Relaxed crystal structures

Be2VO3F3 (C2), relaxed in r2SCAN:
{"group": "C2", "cell": {"a": 8.295, "b": 5.074, "c": 10.666, "beta": 91.18}, "sites": [["V", "4c", 0.2219, 0.765, 0.0942], ["Be", "4c", -0.0102, 0.4796, 0.2641], ["Be", "4c", 0.2645, 0.2605, 0.4221], ["O", "4c", 0.1843, 0.0699, 0.0212], ["O", "4c", 0.0506, 0.6332, 0.1405], ["O", "4c", 0.3429, 0.7931, 0.2183], ["F", "4c", 0.1294, 0.3097, 0.3209], ["F", "4c", 0.9266, 0.6831, 0.3607], ["F", "4c", 0.2883, 0.5214, 0.4965]]}

Be2VO3F3 (I212121), relaxed in r2SCAN:
{"group": "I2_12_12_1", "cell": {"a": 4.899, "b": 14.66, "c": 7.368}, "sites": [["V", "4c", 0, 0.25, 0.1481], ["Be", "8d", -0.0078, 0.0755, 0.3848], ["O", "4b", 0.25, 0.2064, 0], ["O", "8d", -0.111, 0.1647, 0.2749], ["F", "4a", 0.0807, 0, 0.25], ["F", "4b", 0.25, 0.1, 0.5], ["F", "4b", 0.75, 0.0393, 0.5]]}

Be2VO3F3 (C2), relaxed in r2SCAN:
{"group": "I2", "cell": {"a": 8.713, "b": 5.085, "c": 10.666, "beta": 91.35}, "sites": [["V", "4c", 0.7626, 0.262, 0.1642], ["Be", "2a", 0, 0.9787, 0], ["Be", "2b", 0, 0.4761, 0.5], ["Be", "4c", 0.7412, 0.8014, 0.8333], ["O", "4c", 0.7414, 0.1079, 0.3109], ["O", "4c", 0.926, 0.1666, 0.1038], ["O", "4c", 0.6196, 0.1664, 0.0721], ["F", "4c", 0.7491, 1.0495, 0.7483], ["F", "4c", 0.5866, 0.8012, 0.9043], ["F", "4c", 0.8767, 0.8031, 0.9316]]}

Be2VO3F3 (C2), relaxed in LDA:
{"group": "I2", "cell": {"a": 8.524, "b": 5.003, "c": 10.424, "beta": 91.92}, "sites": [["V", "4c", 0.7681, 0.262, 0.1648], ["Be", "2a", 0, 0.9697, 0], ["Be", "2b", 0, 0.4719, 0.5], ["Be", "4c", 0.7374, 0.7792, 0.8332], ["O", "4c", 0.737, 0.1113, 0.3132], ["O", "4c", 0.9361, 0.1595, 0.1095], ["O", "4c", 0.6272, 0.1635, 0.0656], ["F", "4c", 0.7528, 0.0117, 0.7381], ["F", "4c", 0.5773, 0.7954, 0.8983], ["F", "4c", 0.8701, 0.7913, 0.9377]]}

LiMgVO4 (I212121), relaxed in r2SCAN:
{"group": "I2_12_12_1", "cell": {"a": 6.918, "b": 7.128, "c": 6.767}, "sites": [["Mg", "4a", 0.1414, 0, 0.25], ["Li", "4b", 0.25, 0.6016, 0], ["V", "4c", 0, 0.25, 0.8685], ["O", "8d", 0.2957, 0.2319, 0.2735], ["O", "8d", 0.4866, 0.447, 0.9869]]}

Be2VO3F3 (P21), relaxed in r2SCAN:
{"group": "P2_1", "cell": {"a": 8.324, "b": 5.003, "c": 5.394, "beta": 90.26}, "sites": [["V", "2a", 0.9746, 0.765, 0.1853], ["Be", "2a", 0.7398, 0.426, 0.4834], ["Be", "2a", 0.4875, 0.1803, 0.1601], ["O", "2a", 0.943, 0.0878, 0.0671], ["O", "2a", 0.8029, 0.6304, 0.2746], ["O", "2a", 0.1079, 0.7578, 0.4135], ["F", "2a", 0.459, 0.4484, 0.0164], ["F", "2a", 0.3319, 0.0878, 0.2939], ["F", "2a", 0.6149, 0.2324, 0.3669]]}

Be2VO3F3 (I212121), relaxed in r2SCAN:
{"group": "I2_12_12_1", "cell": {"a": 4.885, "b": 4.872, "c": 22.177}, "sites": [["V", "4c", 0, 0.75, 0.0492], ["Be", "4c", 0, 0.25, 0.1347], ["Be", "4c", 0.5, 0.25, 0.2114], ["O", "4b", 0.25, 0.617, 0], ["O", "8d", 0.1114, 0.0046, 0.0918], ["F", "8d", 0.2484, 0.3444, 0.1735], ["F", "4a", 0.4098, 0, 0.25]]}

Be2VO3F3 (C2), relaxed in r2SCAN:
{"group": "I2", "cell": {"a": 5.057, "b": 4.984, "c": 20.572, "beta": 89.18}, "sites": [["V", "4c", 0.6819, 0.8, 0.204], ["Be", "4c", 0.1875, 0.6805, 0.1218], ["Be", "4c", 0.2471, 0.1836, 0.0415], ["O", "4c", 0.742, 0.1406, 0.2218], ["O", "4c", 0.8799, 0.7014, 0.1443], ["O", "4c", 0.3702, 0.7507, 0.1835], ["F", "4c", 0.2432, 0.8898, 0.067], ["F", "4c", 0.2476, 0.3897, 0.0982], ["F", "2a", 0, 0.2348, 0], ["F", "2b", 0, 0.7259, 0.5]]}
